Relaxed structures from a DFT study of the gas-phase ligand exchange Ru(C2H5)Cp(CO)2 + BH3 → RuHCp(CO)2 + BH2CH2CH3

They can include metastable forms and fragments. Learned potentials proposed many of the starting structures.

The products' complex (1 B, 9 C, 13 H, 2 O and 1 Ru atoms, singlet), relaxed in ωB97X-D3(BJ):
26
pbc="F F F"
Ru 0.71 -0.213 0.726
C -1.051 1.504 -2.056
H -2.011 1.921 -2.42
H -0.468 2.384 -1.731
C -0.338 0.806 -3.218
H 0.648 0.419 -2.908
H -0.168 1.476 -4.077
H -0.923 -0.057 -3.577
C 0.263 -2.248 1.509
H 0.315 -3.159 0.916
C -0.892 -1.431 1.697
H -1.853 -1.562 1.202
C -0.551 -0.358 2.564
H -1.222 0.438 2.885
C 0.829 -0.519 2.944
H 1.39 0.129 3.615
C 1.326 -1.68 2.295
H 2.339 -2.072 2.378
C 0.946 1.657 0.657
O 1.077 2.791 0.661
C 2.128 -0.509 -0.47
O 2.997 -0.726 -1.18
B -1.458 0.564 -0.829
H -0.154 -0.172 -0.657
H -2.012 -0.482 -1.102
H -1.864 1.097 0.176
